Relaxed surfaces of Sc2BiSe (P63/mmc)

Miller indices refer to the conventional cell with roughly a = 4.0 Å, c = 13.4 Å. A slab's termination, or an adsorbate's site, needn't be the most stable one. Unless it was free, the lattice is the bulk crystal's, which may come from another functional.

A (10-10) slab (6 Bi, 12 Sc and 6 Se atoms), relaxed in r2SCAN+rVV10 with the first 8 atoms held:
24
Lattice="3.9972 0 0 0 13.4542 0 0 0 26.4389" pbc="T T F"
Bi 1.999 3.364 12.066
Sc 1.999 8.231 12.066
Sc 1.999 11.95 12.066
Se 0 0 13.219
Se 0 6.727 13.219
Sc 1.999 1.504 14.373
Sc 1.999 5.223 14.373
Bi 1.999 10.091 14.373
Bi 1.999 10.091 7.256
Sc 0 8.409 8.693
Sc 0 11.773 8.693
Se 1.999 0.008 9.702
Se 1.999 6.719 9.702
Sc 0 1.38 11.036
Sc 0 5.347 11.036
Bi 0 10.091 11.011
Bi 0 3.364 15.428
Sc 0 8.107 15.403
Sc 0 12.075 15.403
Se 1.999 6.735 16.737
Se 1.999 13.446 16.737
Sc 0 1.682 17.746
Sc 0 5.046 17.746
Bi 1.999 3.364 19.183

A (10-11) slab (16 Bi, 32 Sc and 16 Se atoms), relaxed in r2SCAN+rVV10:
64
Lattice="7.9944 0 0 1.9986 13.8924 0 0 0 28.3099" pbc="T T F"
Bi 4.036 10.258 7.481
Bi 7.956 10.258 7.48
Se 7.993 0.039 7.554
Sc 1.997 8.378 8.547
Sc 5.998 8.338 8.575
Sc 1.915 0.907 9.087
Sc 6.081 0.911 9.089
Sc 1.999 11.691 9.072
Se 3.991 6.532 9.196
Se 8.001 6.509 9.194
Sc 5.996 11.632 9.246
Sc 2.009 4.87 10.113
Sc 5.986 4.865 10.095
Bi 3.996 2.681 10.159
Bi 7.997 2.703 10.365
Se 3.972 12.829 10.805
Se 8.02 12.83 10.804
Bi 1.998 9.491 11.174
Bi 5.996 9.46 11.219
Sc 3.989 7.403 11.878
Sc 8.003 7.405 11.878
Sc 3.997 0.246 12.189
Sc 7.995 0.214 12.276
Se 1.997 5.702 12.604
Se 5.998 5.699 12.573
Sc 3.991 10.944 12.776
Sc 8 10.946 12.776
Sc 3.999 3.917 13.1
Sc 7.993 3.931 13.163
Bi 2.01 1.825 13.706
Bi 5.985 1.823 13.707
Se 5.995 12.189 14.127
Se 1.999 12.145 14.183
Bi 3.986 8.617 14.604
Bi 8.005 8.62 14.603
Sc 5.998 6.511 15.147
Sc 1.997 6.525 15.21
Sc 4.003 13.39 15.534
Sc 7.989 13.389 15.534
Se 3.999 4.74 15.706
Se 7.992 4.743 15.737
Sc 5.996 10.228 16.034
Sc 1.999 10.196 16.121
Sc 2.007 3.039 16.432
Sc 5.987 3.037 16.432
Bi 3.997 0.951 17.136
Bi 7.994 0.983 17.091
Se 4.023 11.505 17.505
Se 7.969 11.504 17.506
Bi 5.993 7.739 17.945
Sc 3.987 5.572 18.197
Sc 8.004 5.577 18.215
Bi 2 7.761 18.151
Se 2.005 3.91 19.114
Se 5.989 3.933 19.115
Sc 1.999 12.703 19.064
Sc 4.081 9.535 19.223
Sc 7.909 9.531 19.221
Sc 5.995 12.643 19.238
Sc 7.992 2.104 19.735
Sc 3.999 2.064 19.763
Bi 1.959 0.184 20.829
Bi 6.034 0.184 20.83
Se 5.997 10.403 20.756

A (20-21) slab (12 Bi, 24 Sc and 12 Se atoms), relaxed in r2SCAN+rVV10 with the first 22 atoms held:
48
Lattice="3.9972 0 0 1.9986 27.1302 0 0 0 27.5379" pbc="T T F"
Sc 3.997 14.247 11.504
Sc 1.999 7.428 11.791
Se 1.999 26.247 11.885
Sc 3.997 17.936 11.979
Sc 1.999 11.117 12.265
Bi 3.997 22.764 12.6
Se 3.997 5.789 12.743
Bi 1.999 15.944 12.886
Sc 1.999 0.461 13.221
Sc 1.999 20.772 13.507
Se 3.997 12.461 13.601
Sc 1.999 4.15 13.696
Sc 1.999 24.461 13.982
Bi 1.999 8.978 14.317
Se 3.997 19.133 14.46
Bi 3.997 2.158 14.603
Sc 1.999 13.805 14.938
Sc 3.997 6.986 15.224
Se 3.997 25.805 15.318
Sc 1.999 17.494 15.412
Sc 3.997 10.675 15.698
Bi 1.999 22.322 16.033
Bi 1.999 9.909 7.254
Sc 3.997 8.051 8.453
Sc 3.997 11.394 8.902
Bi 1.999 23.254 8.958
Se 1.999 6.259 9.265
Se 1.999 12.949 10.099
Sc 3.997 21.37 10.122
Sc 3.997 4.64 10.388
Sc 3.997 24.774 10.563
Se 1.999 19.555 10.933
Bi 1.999 2.56 11.042
Bi 3.997 9.413 10.977
Se 1.999 5.443 16.237
Bi 3.997 15.506 16.223
Sc 3.997 0.024 16.815
Sc 3.997 20.228 16.798
Sc 3.997 3.718 16.949
Se 1.999 11.975 17.108
Sc 3.997 24.123 17.301
Se 1.999 18.694 17.951
Bi 1.999 1.983 18.32
Sc 3.997 13.541 18.312
Sc 3.997 16.883 18.732
Se 1.999 25.084 18.819
Sc 3.997 26.615 19.466
Bi 1.999 15.032 19.943

A (11-28) slab (16 Bi, 32 Sc and 16 Se atoms), relaxed in r2SCAN+rVV10:
64
Lattice="6.9233 0 0 0 20.8963 0 0 0 24.1799" pbc="T T F"
Bi 2.111 6.623 7.279
Bi 4.813 17.072 7.279
Se 6.906 1.291 7.543
Se 0.018 11.739 7.543
Sc 0.92 3.896 7.699
Sc 6.004 14.345 7.699
Sc 1.179 9.258 8.016
Sc 5.744 19.706 8.016
Bi 5.505 5.075 8.668
Bi 1.419 15.523 8.668
Se 3.415 10.236 8.861
Se 3.508 20.684 8.861
Sc 4.781 2.166 8.962
Sc 2.142 12.614 8.962
Sc 4.281 7.676 9.128
Sc 2.643 18.124 9.128
Sc 1.207 0.721 9.963
Sc 5.716 11.17 9.963
Bi 2.362 3.479 10.104
Sc 1.062 6.241 10.138
Bi 4.561 13.928 10.104
Sc 5.861 16.689 10.138
Se 6.71 8.647 10.163
Se 0.213 19.095 10.163
Sc 2.134 9.586 11.303
Sc 4.79 20.034 11.303
Bi 5.886 1.918 11.549
Se 3.36 7.118 11.542
Bi 1.037 12.366 11.549
Se 3.563 17.566 11.542
Sc 4.673 4.67 11.559
Sc 2.25 15.118 11.559
Bi 2.424 0.371 12.631
Se 0.102 5.62 12.638
Sc 5.712 8.068 12.62
Bi 4.499 10.82 12.631
Se 6.822 16.068 12.638
Sc 1.212 18.516 12.62
Sc 1.328 3.151 12.877
Sc 5.595 13.599 12.877
Se 3.675 4.091 14.017
Sc 2.399 6.496 14.042
Se 3.249 14.539 14.017
Sc 4.524 16.944 14.042
Bi 1.1 9.258 14.076
Bi 5.824 19.706 14.076
Sc 4.669 1.568 14.217
Sc 2.254 12.016 14.217
Sc 6.104 5.061 15.052
Sc 0.819 15.51 15.052
Sc 1.32 0.123 15.217
Sc 5.604 10.571 15.217
Se 0.047 2.502 15.319
Se 6.877 12.95 15.319
Bi 4.88 7.663 15.512
Bi 2.043 18.111 15.512
Sc 2.283 3.479 16.164
Sc 4.641 13.928 16.164
Sc 2.542 8.841 16.481
Sc 4.381 19.289 16.481
Se 3.444 0.999 16.637
Se 3.479 11.447 16.637
Bi 1.351 6.114 16.901
Bi 5.572 16.562 16.901
